Relaxed structures: Pd(111) on Nb2O5(110) (B-type pentoxide structure)

The metal film is strained to fit the substrate, and the learned potential PET-MAD placed it. DFT then relaxed the substrate's upper half and the film's two nearest planes, with the rest of the film rigid.

The substrate's slab alone (24 Nb and 60 O atoms), relaxed in r2SCAN+rVV10:
84
Lattice="5.5486 0 0 0.5685 19.8921 0 0 0 28.0663" pbc="T T F"
O 5.2 4.59 5.5
O 3.54 11.22 5.5
O 1.88 17.851 5.5
O 0.238 0.98 5.635
O 4.127 7.611 5.635
O 2.467 14.241 5.635
Nb 0.198 2.82 6.123
Nb 4.086 9.451 6.123
Nb 2.426 16.082 6.123
O 2.701 0.565 6.574
O 1.041 7.196 6.574
O 4.93 13.827 6.574
O 1.877 3.055 6.653
Nb 4.892 6.073 6.728
O 5.766 9.686 6.653
Nb 3.232 12.704 6.728
O 4.106 16.317 6.653
Nb 1.572 19.334 6.728
O 4.564 2.692 7.504
O 2.904 9.323 7.504
O 1.244 15.953 7.504
O 3.436 5.454 7.614
O 1.776 12.084 7.614
O 5.664 18.715 7.614
Nb 2.927 1.779 7.975
Nb 1.267 8.409 7.975
Nb 5.156 15.04 7.975
O 0.596 5.135 8.111
O 4.485 11.765 8.111
O 2.825 18.396 8.111
O 1.062 0.92 8.455
O 4.951 7.551 8.455
O 3.291 14.182 8.455
O 3.86 0.566 9.093
O 2.2 7.197 9.093
O 0.54 13.828 9.093
O 2.501 3.235 9.247
Nb 2.033 5.09 9.238
O 0.841 9.866 9.247
Nb 0.373 11.721 9.238
O 4.73 16.496 9.247
Nb 4.261 18.351 9.238
Nb 0.161 1.072 10.203
O 5.341 2.877 10.216
O 3.902 5.55 10.235
Nb 4.05 7.702 10.203
O 3.681 9.507 10.216
O 2.241 12.181 10.235
Nb 2.39 14.333 10.203
O 2.021 16.138 10.216
O 0.582 18.812 10.235
O 1.152 5.213 10.954
O 5.041 11.844 10.954
O 3.381 18.474 10.954
O 1.628 0.997 11.316
O 5.516 7.627 11.316
O 3.856 14.258 11.316
Nb 4.833 4.403 11.419
Nb 3.173 11.034 11.419
Nb 1.513 17.665 11.419
O 4.346 0.672 11.787
O 2.686 7.303 11.787
O 1.026 13.933 11.787
O 3.212 3.457 11.886
O 1.552 10.088 11.886
O 5.441 16.718 11.886
Nb 2.87 0.073 12.669
Nb 1.21 6.704 12.669
Nb 5.098 13.335 12.669
O 0.334 3.102 12.764
O 5.038 5.585 12.83
O 4.223 9.732 12.764
O 3.378 12.216 12.83
O 2.563 16.363 12.764
O 1.718 18.847 12.83
Nb 2.019 3.324 13.265
Nb 0.359 9.955 13.265
Nb 4.247 16.586 13.265
O 1.968 5.167 13.756
O 5.856 11.798 13.756
O 4.196 18.429 13.756
O 2.572 1.555 13.894
O 0.912 8.185 13.894
O 4.8 14.816 13.894

The strained film alone (64 Pd atoms), relaxed in r2SCAN+rVV10:
64
Lattice="5.5486 0 0 0.5685 19.8921 0 0 0 28.0663" pbc="T T F"
Pd 0.386 1.927 16.295
Pd 3.161 1.927 16.295
Pd 1.845 4.413 16.295
Pd 4.619 4.413 16.295
Pd 0.528 6.9 16.295
Pd 3.303 6.9 16.295
Pd 1.987 9.386 16.295
Pd 4.761 9.386 16.295
Pd 0.671 11.873 16.295
Pd 3.445 11.873 16.295
Pd 2.129 14.359 16.295
Pd 4.903 14.359 16.295
Pd 0.813 16.846 16.295
Pd 3.587 16.846 16.295
Pd 2.271 19.332 16.295
Pd 5.045 19.332 16.295
Pd 0.291 0.321 18.499
Pd 3.065 0.321 18.499
Pd 1.749 2.807 18.499
Pd 4.524 2.807 18.499
Pd 0.433 5.294 18.499
Pd 3.208 5.294 18.499
Pd 1.891 7.78 18.499
Pd 4.666 7.78 18.499
Pd 0.575 10.267 18.499
Pd 3.35 10.267 18.499
Pd 2.034 12.753 18.499
Pd 4.808 12.753 18.499
Pd 0.717 15.24 18.499
Pd 3.492 15.24 18.499
Pd 2.176 17.726 18.499
Pd 4.95 17.726 18.499
Pd 1.663 1.195 20.669
Pd 4.438 1.195 20.669
Pd 0.347 3.682 20.669
Pd 3.122 3.682 20.669
Pd 1.806 6.168 20.669
Pd 4.58 6.168 20.669
Pd 0.489 8.655 20.669
Pd 3.264 8.655 20.669
Pd 1.948 11.141 20.669
Pd 4.722 11.141 20.669
Pd 0.632 13.627 20.669
Pd 3.406 13.627 20.669
Pd 2.09 16.114 20.669
Pd 4.864 16.114 20.669
Pd 0.774 18.601 20.669
Pd 3.548 18.601 20.669
Pd 0.3 2.024 22.916
Pd 3.074 2.024 22.916
Pd 1.758 4.51 22.916
Pd 4.532 4.51 22.916
Pd 0.442 6.997 22.916
Pd 3.216 6.997 22.916
Pd 1.9 9.483 22.916
Pd 4.675 9.483 22.916
Pd 0.584 11.97 22.916
Pd 3.358 11.97 22.916
Pd 2.042 14.456 22.916
Pd 4.817 14.456 22.916
Pd 0.726 16.943 22.916
Pd 3.501 16.943 22.916
Pd 2.184 19.429 22.916
Pd 4.959 19.429 22.916
